Relaxed structures from a DFT study of Ti on Si's site in Si2N2O (Cmc21)

They can include metastable forms and reference structures, such as a clean host or a free molecule. Learned potentials proposed many of the starting structures, and made any amorphous part.

A periodic cell (N64O32Si63Ti, charge -1, net moment 1 μB), relaxed in r2SCAN:
160
Lattice="-4.4423 -8.2515 -9.7119 4.4423 8.2515 -9.7119 13.327 2.7505 0" pbc="T T T"
N 1.92 -0.681 -17.735
N 6.395 2.069 -17.747
N 11.383 2.073 -17.744
O 8.896 1.146 -17.276
O 13.322 3.918 -17.213
Si 1.566 0.831 -16.973
Si 7.33 0.823 -17.003
Si 10.464 0.815 -17.002
Si 11.747 3.584 -16.975
N 2.488 -2.06 -15.309
N 1.968 0.696 -15.304
N 6.996 0.695 -15.32
N 10.831 0.656 -15.34
N 2.528 3.426 -15.309
N 11.359 3.442 -15.305
N 6.36 3.454 -15.319
O 8.845 4.352 -15.008
O -0.002 -1.119 -14.852
O 4.499 1.562 -14.934
O 8.886 -1.187 -14.825
Si 1.561 -0.808 -14.555
Si 7.324 -0.827 -14.566
Si 10.455 -0.842 -14.56
Si 2.955 1.916 -14.578
Si 6.042 1.928 -14.585
Si 11.737 1.91 -14.555
Si 7.317 4.692 -14.596
Si 10.385 4.709 -14.614
N 10.555 4.931 -12.969
N 2.486 -3.427 -12.888
N 6.371 -3.436 -12.892
N 1.954 -0.665 -12.886
N 6.937 -0.679 -12.896
N 10.778 -0.741 -12.875
N 11.385 1.954 -12.92
N 2.793 2.05 -12.877
N 6.381 2.081 -12.902
N 7.034 4.832 -12.9
N 15.294 7.541 -12.879
O -0.013 -4.356 -12.387
O 4.439 -1.593 -12.392
O 8.88 1.141 -12.373
O 4.52 4.044 -12.351
O 13.622 4.256 -12.449
O 8.821 6.881 -12.275
Si 1.73 0.892 -12.151
Ti 11.878 3.72 -12.185
Si -1.584 -4.696 -12.132
Si 1.561 -4.672 -12.136
Si 2.867 -1.918 -12.137
Si 6.009 -1.921 -12.143
Si 7.313 0.832 -12.143
Si 10.46 0.804 -12.131
Si 2.97 3.595 -12.133
Si 6.072 3.608 -12.142
Si 7.296 6.364 -12.125
Si 10.368 6.38 -12.142
N -1.94 -4.838 -10.453
N 1.931 -4.82 -10.462
N 6.929 -4.822 -10.468
N 2.509 -2.07 -10.464
N 6.376 -2.068 -10.469
N 2.013 0.671 -10.463
N 6.948 0.68 -10.471
N 2.542 3.431 -10.467
N 6.427 3.429 -10.469
N 6.9 6.174 -10.459
N 10.827 6.183 -10.475
N 11.401 8.935 -10.464
N 15.267 8.927 -10.463
N 10.828 0.661 -10.445
N 11.42 3.425 -10.288
O 4.436 -3.916 -9.958
O 0.013 -1.183 -9.955
O 8.884 -1.182 -9.958
O 4.425 7.102 -9.953
O 13.337 7.08 -9.954
O 0.004 -6.677 -9.946
O 4.474 1.608 -9.933
O 8.889 4.383 -9.949
Si -1.569 -6.346 -9.703
Si 1.576 -6.337 -9.708
Si 2.865 -3.579 -9.71
Si 6.007 -3.58 -9.714
Si 1.574 -0.824 -9.719
Si 7.317 -0.83 -9.722
Si 10.455 -0.841 -9.702
Si 2.901 1.922 -9.696
Si 6.045 1.929 -9.709
Si 11.763 1.909 -9.677
Si 7.325 4.683 -9.701
Si 10.474 4.665 -9.691
Si 5.995 7.42 -9.697
Si 11.759 7.409 -9.718
Si 14.91 7.406 -9.719
Si 16.183 10.176 -9.706
N 6.941 -0.668 -8.055
N -1.939 -6.197 -8.029
N 2.491 -3.427 -8.039
N 6.385 -3.429 -8.046
N 1.929 -0.674 -8.038
N 10.809 -0.709 -8.02
N 11.431 2.016 -7.974
N 2.505 2.066 -8.029
N 6.409 2.079 -8.034
N 6.947 4.827 -8.026
N 10.789 4.824 -7.994
N 11.385 7.566 -8.038
N 15.281 7.559 -8.046
O 4.432 -1.584 -7.564
O -0.004 -4.351 -7.549
O 8.897 1.151 -7.533
O 4.449 3.901 -7.531
O 13.315 3.929 -7.517
O 8.872 6.695 -7.514
Si -1.571 -4.685 -7.278
Si 1.567 -4.671 -7.286
Si 2.863 -1.91 -7.291
Si 6.008 -1.907 -7.312
Si 1.556 0.834 -7.282
Si 7.327 0.83 -7.284
Si 10.462 0.805 -7.26
Si 2.878 3.575 -7.276
Si 6.022 3.583 -7.278
Si 11.741 3.571 -7.284
Si 7.306 6.34 -7.269
Si 10.441 6.338 -7.27
N 6.378 -2.043 -5.655
N 2.487 -2.046 -5.616
N 1.928 0.685 -5.606
N 6.962 0.688 -5.61
N 10.801 0.663 -5.58
N 2.513 3.423 -5.601
N 6.377 3.436 -5.602
N 11.371 3.433 -5.6
N 10.809 6.2 -5.593
O -0.023 -1.162 -5.132
O 8.883 -1.184 -5.08
O 4.449 1.577 -5.102
O 8.872 4.351 -5.097
Si 1.54 -0.824 -4.86
Si 7.307 -0.837 -4.855
Si 2.876 1.909 -4.85
Si 6.021 1.918 -4.853
Si 11.737 1.917 -4.857
Si 10.446 4.678 -4.856
Si 10.456 -0.856 -4.835
Si 7.301 4.681 -4.849
N 1.868 -0.698 -3.179
N 6.92 -0.667 -3.188
N 2.513 2.036 -3.174
N 6.393 2.076 -3.18
N 11.391 2.059 -3.176
O 8.895 1.136 -2.686
O 13.313 3.934 -2.662
Si 1.552 0.822 -2.422
Si 7.318 0.826 -2.431
Si 10.466 0.808 -2.427
Si 11.746 3.576 -2.428
N 1.933 0.673 -0.748
